Relaxed point defects in HfZrN2IBr (P21/m)

Each is one defect in a periodic cell, named by the atoms that it adds and removes. Nearby atoms may have rearranged, and its site needn't be the most stable one. Unless it was free, the lattice is the bulk crystal's, which may come from another functional.

C in place of one N atom (Br8CHf8I8N15Zr8, charge -1), relaxed in r2SCAN+rVV10:
48
Lattice="6.3266 -7.3355 0.1181 6.3266 7.3355 0.1181 -1.916 0 10.3057" pbc="T T T"
N 2.666 -2.758 0.909
N 2.629 0.897 0.91
N 5.775 -4.589 0.971
N 8.955 -2.738 1.028
N 5.762 -0.942 0.968
N 8.993 0.916 1.026
C 5.79 2.747 0.984
N 5.762 6.436 0.968
Hf 3.681 -0.922 1.328
Hf 3.671 2.747 1.335
Zr 6.827 -6.427 1.417
Zr 6.827 -2.753 1.416
Hf 10.006 -0.92 1.447
Zr 6.833 0.913 1.425
Hf 10.005 2.747 1.445
Zr 6.833 4.58 1.426
Br 4.688 -2.766 3.332
Br 4.674 0.886 3.34
Br 4.668 4.614 3.342
I 1.517 -0.921 3.55
Br 11.012 0.924 3.451
I 7.844 -4.585 3.664
I 7.849 -0.92 3.67
I 7.865 2.75 3.68
I 2.896 -2.758 6.872
I 2.888 0.921 6.877
I 2.894 4.572 6.876
I 9.217 0.912 6.987
Br -0.266 -0.909 7.079
Br 6.051 -4.586 7.198
Br 6.065 -0.933 7.197
Br 6.068 2.747 7.223
Zr 3.911 -4.588 9.116
Hf 0.74 -2.747 9.091
Zr 3.915 -0.92 9.117
Hf 0.733 0.919 9.089
Zr 3.916 6.415 9.117
Hf 7.061 -2.757 9.206
Hf 7.066 0.906 9.208
Zr 3.917 2.748 9.15
N 1.772 -0.913 9.499
N 4.988 0.873 9.549
N 1.739 2.748 9.497
N 4.988 4.622 9.549
N 4.965 -6.415 9.559
N 4.966 -2.762 9.559
N 8.1 -0.928 9.618
N 8.108 2.746 9.619

C in place of one N atom (Br8CHf8I8N15Zr8, charge +1), loosely relaxed in r2SCAN+rVV10:
48
Lattice="6.3266 -7.3355 0.1181 6.3266 7.3355 0.1181 -1.916 0 10.3057" pbc="T T T"
C 5.295 2.754 0.601
N 2.613 -2.741 0.879
N 5.747 6.403 0.95
N 5.758 -4.585 0.987
N 5.748 -0.901 0.951
N 2.597 0.945 0.986
N 8.94 0.908 0.997
N 8.923 -2.779 1.102
Zr 6.728 0.914 1.319
Zr 6.724 4.586 1.316
Zr 6.783 -6.431 1.446
Zr 6.78 -2.739 1.446
Hf 3.638 -0.927 1.365
Hf 9.964 2.751 1.421
Hf 9.964 -0.908 1.482
Hf 3.488 2.752 1.685
Br 4.611 -2.74 3.309
Br 4.657 0.902 3.388
Br 10.943 0.906 3.424
Br 4.65 4.596 3.39
I 1.463 -0.955 3.526
I 7.72 2.764 3.496
I 7.791 -0.903 3.646
I 7.675 -4.579 3.816
I 2.909 0.899 6.84
I 2.91 4.607 6.84
I 2.973 -2.762 6.88
I 9.297 0.931 6.998
Br -0.208 -0.883 7.11
Br 6.203 2.752 7.075
Br 6.116 -0.952 7.226
Br 6.235 -4.582 7.424
Zr 4.105 2.753 8.823
Zr 3.941 -4.583 9.146
Hf 0.778 -2.729 9.067
Zr 3.944 -0.923 9.086
Zr 3.945 6.43 9.085
Hf 0.814 0.919 9.201
Hf 7.104 0.899 9.185
Hf 7.137 -2.747 9.317
N 1.783 -0.887 9.532
N 5.009 0.919 9.489
N 5.01 4.586 9.486
N 5.001 -6.432 9.597
N 4.999 -2.736 9.597
N 8.107 -0.944 9.649
N 8.113 2.752 9.605
N 2.199 2.746 9.829

C in place of one N atom (Br8CHf8I8N15Zr8, charge +3), loosely relaxed in r2SCAN+rVV10:
48
Lattice="6.3266 -7.3355 0.1181 6.3266 7.3355 0.1181 -1.916 0 10.3057" pbc="T T T"
C 5.228 2.754 0.529
N 2.649 -2.717 0.904
N 2.565 0.96 0.919
N 5.766 -4.586 0.974
N 8.89 -2.793 1.033
N 5.766 -0.875 0.961
N 8.979 0.885 1.022
N 5.765 6.377 0.961
Zr 6.756 -6.438 1.446
Zr 6.754 -2.733 1.445
Hf 3.667 -0.891 1.37
Zr 6.877 0.863 1.379
Zr 6.875 4.637 1.377
Hf 9.994 -0.943 1.487
Hf 9.995 2.75 1.456
Hf 3.362 2.753 1.669
Br 4.628 -2.73 3.314
Br 4.678 0.947 3.31
Br 4.671 4.559 3.315
Br 10.96 0.897 3.431
I 1.491 -0.936 3.529
I 7.753 2.768 3.516
I 7.821 -0.932 3.649
I 7.678 -4.572 3.824
I 2.962 -2.752 6.88
I 2.875 0.909 6.878
I 2.87 4.595 6.883
I 9.288 0.918 6.997
Br 6.215 2.754 7.048
Br -0.239 -0.922 7.115
Br 6.087 -0.913 7.231
Br 6.217 -4.582 7.447
Zr 4.205 2.749 8.783
Zr 3.91 -4.583 9.126
Hf 0.794 -2.741 9.066
Zr 3.909 -0.889 9.092
Hf 0.681 0.822 9.128
Zr 3.91 6.394 9.092
Hf 7.005 -2.65 9.243
Hf 7.122 0.911 9.183
N 1.767 -0.897 9.533
N 4.94 -6.467 9.579
N 4.938 -2.701 9.578
N 5.028 0.948 9.552
N 8.103 2.753 9.631
N 5.026 4.553 9.55
N 8.093 -0.934 9.651
N 2.348 2.745 9.93

C in place of one N atom (Br8CHf8I8N15Zr8, atomic moments summing to 0.7 μB), loosely relaxed in r2SCAN+rVV10:
48
Lattice="6.3266 -7.3355 0.1181 6.3266 7.3355 0.1181 -1.916 0 10.3057" pbc="T T T"
N 2.666 -2.748 0.903
N 2.624 0.903 0.907
N 5.771 -4.588 0.966
N 8.95 -2.743 1.025
N 5.768 -0.943 0.963
N 8.992 0.908 1.021
C 5.794 2.748 1.038
N 5.768 6.438 0.964
Hf 3.683 -0.918 1.329
Hf 3.613 2.747 1.349
Zr 6.821 -6.418 1.421
Zr 6.819 -2.76 1.42
Hf 10.009 -0.923 1.448
Zr 6.869 0.853 1.436
Hf 10.01 2.747 1.442
Zr 6.869 4.642 1.436
Br 4.671 -2.755 3.325
Br 4.678 0.919 3.315
Br 4.684 4.572 3.316
Br 10.996 0.915 3.441
I 1.533 -0.922 3.559
I 7.833 2.762 3.645
I 7.828 -4.577 3.672
I 7.855 -0.951 3.676
I 2.897 -2.762 6.864
I 2.896 0.921 6.884
I 2.899 4.573 6.882
I 9.221 0.917 6.979
Br -0.264 -0.925 7.094
Br 6.07 -4.589 7.216
Br 6.061 -0.922 7.214
Br 6.059 2.75 7.221
Zr 3.91 -4.588 9.107
Hf 0.743 -2.75 9.08
Zr 3.911 -0.925 9.11
Hf 0.734 0.914 9.085
Zr 3.917 2.749 9.116
Zr 3.911 6.422 9.11
Hf 7.061 -2.753 9.203
Hf 7.069 0.911 9.198
N 1.774 -0.914 9.5
N 1.781 2.748 9.515
N 4.965 -6.416 9.558
N 4.965 -2.76 9.557
N 8.101 -0.925 9.619
N 4.969 0.907 9.568
N 8.101 2.747 9.618
N 4.97 4.59 9.568

C in place of one N atom (Br8CHf8I8N15Zr8, charge +2, atomic moments summing to 0.6 μB), loosely relaxed in r2SCAN+rVV10:
48
Lattice="6.3266 -7.3355 0.1181 6.3266 7.3355 0.1181 -1.916 0 10.3057" pbc="T T T"
C 5.249 2.754 0.551
N 2.616 -2.729 0.885
N 5.751 6.388 0.949
N 5.755 -4.584 0.977
N 5.752 -0.885 0.952
N 8.946 0.897 1.004
N 2.575 0.951 0.96
N 8.902 -2.786 1.07
Zr 6.792 0.895 1.339
Zr 6.788 4.604 1.334
Zr 6.762 -6.435 1.443
Zr 6.761 -2.735 1.443
Hf 3.645 -0.912 1.367
Hf 9.969 2.751 1.432
Hf 9.972 -0.923 1.482
Hf 3.416 2.752 1.674
Br 4.61 -2.736 3.305
Br 4.658 0.925 3.349
Br 4.653 4.58 3.349
Br 10.938 0.902 3.421
I 1.467 -0.951 3.52
I 7.722 2.764 3.5
I 7.799 -0.907 3.639
I 7.668 -4.577 3.817
I 2.892 0.901 6.845
I 2.889 4.605 6.849
I 2.966 -2.758 6.878
I 9.291 0.929 6.995
Br -0.221 -0.892 7.113
Br 6.209 2.754 7.054
Br 6.101 -0.936 7.23
Br 6.229 -4.581 7.434
Zr 4.142 2.751 8.783
Zr 3.925 -4.582 9.135
Hf 0.779 -2.733 9.06
Zr 3.925 -0.906 9.085
Zr 3.927 6.415 9.083
Hf 0.758 0.881 9.173
Hf 7.106 0.906 9.178
Hf 7.076 -2.704 9.283
N 1.77 -0.89 9.532
N 5.009 0.937 9.51
N 5.009 4.568 9.506
N 4.975 -6.448 9.587
N 4.972 -2.717 9.586
N 8.095 -0.939 9.647
N 8.103 2.754 9.614
N 2.279 2.737 9.885
